Relaxed surfaces of SrCdHf2O6 (P42/nmc)

Miller indices refer to the conventional cell with roughly a = 8.1 Å, c = 8.1 Å. A slab's termination, or an adsorbate's site, needn't be the most stable one. Unless it was free, the lattice is the bulk crystal's, which may come from another functional.

A (100) slab (4 Cd, 8 Hf, 24 O and 4 Sr atoms), relaxed in r2SCAN:
40
Lattice="8.0252 0 0 0 8.0943 0 0 0 23.4252" pbc="T T F"
O 3.631 2.006 7.343
O 3.892 6.14 7.369
Hf 3.943 4.064 7.737
Hf 3.523 0 7.837
O 5.74 4.054 8.128
O 1.768 7.77 8.474
O 4.432 0.138 9.532
Cd 1.243 1.579 9.489
O 3.294 4.078 9.563
Sr 5.996 6.179 9.648
Sr 5.984 2.189 9.697
O 7.401 0.219 9.827
O 0.266 3.432 9.814
Cd 1.83 5.935 9.83
O 5.897 4.252 11.171
O 3.482 6.137 11.293
O 1.834 0.515 11.394
O 0.242 6.012 11.428
Hf 3.812 0.04 11.689
Hf 7.922 3.953 11.696
Hf 3.91 4.141 11.729
Hf 7.824 8.055 11.736
O 4.255 2.082 11.998
O 5.846 7.58 12.031
O 7.494 1.957 12.132
O 1.885 3.842 12.254
Cd 5.843 2.159 13.595
O 4.279 4.662 13.611
O 3.388 7.876 13.598
Sr 1.972 5.905 13.729
Sr 1.984 1.916 13.777
O 7.307 4.016 13.862
Cd 5.256 6.515 13.936
O 0.419 7.957 13.893
O 5.781 0.325 14.952
O 1.728 4.041 15.297
Hf 7.536 0 15.588
Hf 7.956 4.03 15.688
O 7.905 1.954 16.056
O 7.643 6.089 16.082

A (100) slab with F added as an adsorbate (4 Cd, 1 F, 8 Hf, 24 O and 4 Sr atoms, net moment 1 μB), relaxed in r2SCAN with the first 26 atoms held:
41
Lattice="8.0252 0 0 0 8.0943 0 0 0 23.4252" pbc="T T F"
O 3.631 2.006 6.093
O 3.892 6.14 6.119
Hf 3.943 4.064 6.487
Hf 3.523 0 6.587
O 5.74 4.054 6.878
O 1.768 7.77 7.224
Cd 1.243 1.579 8.239
O 4.432 0.138 8.282
O 3.294 4.078 8.313
Sr 5.984 2.189 8.447
Sr 5.996 6.179 8.398
O 7.401 0.219 8.577
O 0.266 3.432 8.564
Cd 1.83 5.935 8.58
O 5.897 4.252 9.921
O 3.482 6.137 10.043
O 1.834 0.515 10.144
O 0.242 6.012 10.178
Hf 3.812 0.04 10.439
Hf 7.922 3.953 10.446
Hf 3.91 4.141 10.479
Hf 7.824 8.055 10.486
O 4.255 2.082 10.748
O 5.846 7.58 10.781
O 7.494 1.957 10.882
O 1.885 3.842 11.004
Cd 5.77 1.981 12.39
O 4.207 4.607 12.381
O 7.329 4.553 12.44
O 3.331 7.946 12.424
Cd 5.647 6.169 12.521
Sr 1.972 5.805 12.617
O 0.282 7.858 12.602
Sr 1.864 1.921 12.768
O 5.529 0.035 13.564
O 7.046 2.198 14.241
O 1.44 3.964 14.157
Hf 7.621 4.156 14.315
Hf 7.388 8.076 14.301
O 7.312 6.133 14.839
F 1.116 0.641 15.054

A (100) slab with F added as an adsorbate (4 Cd, 1 F, 8 Hf, 24 O and 4 Sr atoms, net moment 1 μB), relaxed in r2SCAN with the first 26 atoms held:
41
Lattice="8.0252 0 0 0 8.0943 0 0 0 23.4252" pbc="T T F"
O 3.631 2.006 6.093
O 3.892 6.14 6.119
Hf 3.943 4.064 6.487
Hf 3.523 0 6.587
O 5.74 4.054 6.878
O 1.768 7.77 7.224
Cd 1.243 1.579 8.239
O 4.432 0.138 8.282
O 3.294 4.078 8.313
Sr 5.984 2.189 8.447
Sr 5.996 6.179 8.398
O 7.401 0.219 8.577
O 0.266 3.432 8.564
Cd 1.83 5.935 8.58
O 5.897 4.252 9.921
O 3.482 6.137 10.043
O 1.834 0.515 10.144
O 0.242 6.012 10.178
Hf 3.812 0.04 10.439
Hf 7.922 3.953 10.446
Hf 3.91 4.141 10.479
Hf 7.824 8.055 10.486
O 4.255 2.082 10.748
O 5.846 7.58 10.781
O 7.494 1.957 10.882
O 1.885 3.842 11.004
Cd 5.852 2.132 12.356
O 4.235 4.681 12.37
O 3.406 7.853 12.358
Sr 2.007 1.886 12.508
Sr 1.969 5.873 12.538
O 0.487 7.917 12.544
O 7.29 4.057 12.621
Cd 5.263 6.521 12.688
O 5.925 0.288 13.723
Hf 7.723 0 14.271
O 1.789 3.76 14.322
O 0.265 1.929 14.516
Hf 7.816 4.067 14.49
O 0.054 6.106 14.66
F 6.334 3.756 15.706

A (100) slab with F added as an adsorbate (4 Cd, 1 F, 8 Hf, 24 O and 4 Sr atoms, net moment 1 μB), relaxed in r2SCAN with the first 26 atoms held:
41
Lattice="8.0252 0 0 0 8.0943 0 0 0 23.4252" pbc="T T F"
O 3.631 2.006 6.093
O 3.892 6.14 6.119
Hf 3.943 4.064 6.487
Hf 3.523 0 6.587
O 5.74 4.054 6.878
O 1.768 7.77 7.224
Cd 1.243 1.579 8.239
O 4.432 0.138 8.282
O 3.294 4.078 8.313
Sr 5.984 2.189 8.447
Sr 5.996 6.179 8.398
O 7.401 0.219 8.577
O 0.266 3.432 8.564
Cd 1.83 5.935 8.58
O 5.897 4.252 9.921
O 3.482 6.137 10.043
O 1.834 0.515 10.144
O 0.242 6.012 10.178
Hf 3.812 0.04 10.439
Hf 7.922 3.953 10.446
Hf 3.91 4.141 10.479
Hf 7.824 8.055 10.486
O 4.255 2.082 10.748
O 5.846 7.58 10.781
O 7.494 1.957 10.882
O 1.885 3.842 11.004
Cd 5.792 2.105 12.417
O 4.229 4.677 12.364
O 3.391 7.853 12.354
Sr 1.977 1.872 12.511
O 7.517 4.288 12.538
Sr 1.946 5.832 12.501
O 0.454 7.859 12.584
Cd 5.252 6.506 12.674
O 5.889 0.239 13.747
O 1.689 3.723 14.322
Hf 7.671 8.051 14.302
Hf 7.723 4.051 14.404
F 5.865 3.261 14.55
O 0.21 1.906 14.55
O 7.851 6.059 14.83

A (100) slab (4 Cd, 8 Hf, 24 O and 4 Sr atoms), relaxed in r2SCAN with the first 26 atoms held:
40
Lattice="8.0252 0 0 0 8.0943 0 0 0 23.4252" pbc="T T F"
O 3.631 2.006 6.093
O 3.892 6.14 6.119
Hf 3.943 4.064 6.487
Hf 3.523 0 6.587
O 5.74 4.054 6.878
O 1.768 7.77 7.224
Cd 1.243 1.579 8.239
O 4.432 0.138 8.282
O 3.294 4.078 8.313
Sr 5.984 2.189 8.447
Sr 5.996 6.179 8.398
O 7.401 0.219 8.577
O 0.266 3.432 8.564
Cd 1.83 5.935 8.58
O 5.897 4.252 9.921
O 3.482 6.137 10.043
O 1.834 0.515 10.144
O 0.242 6.012 10.178
Hf 3.812 0.04 10.439
Hf 7.922 3.953 10.446
Hf 3.91 4.141 10.479
Hf 7.824 8.055 10.486
O 4.255 2.082 10.748
O 5.846 7.58 10.781
O 7.494 1.957 10.882
O 1.885 3.842 11.004
Cd 5.763 1.642 12.303
O 3.428 7.973 12.34
O 4.223 4.632 12.36
Sr 1.997 1.912 12.509
Sr 2.065 5.912 12.523
Cd 5.637 6.169 12.533
O 7.345 4.406 12.555
O 0.411 7.926 12.642
O 5.795 8.059 13.746
O 1.722 3.972 14.031
Hf 7.945 4.086 14.38
Hf 7.573 8.047 14.365
O 7.725 2 14.642
O 7.796 6.1 14.95
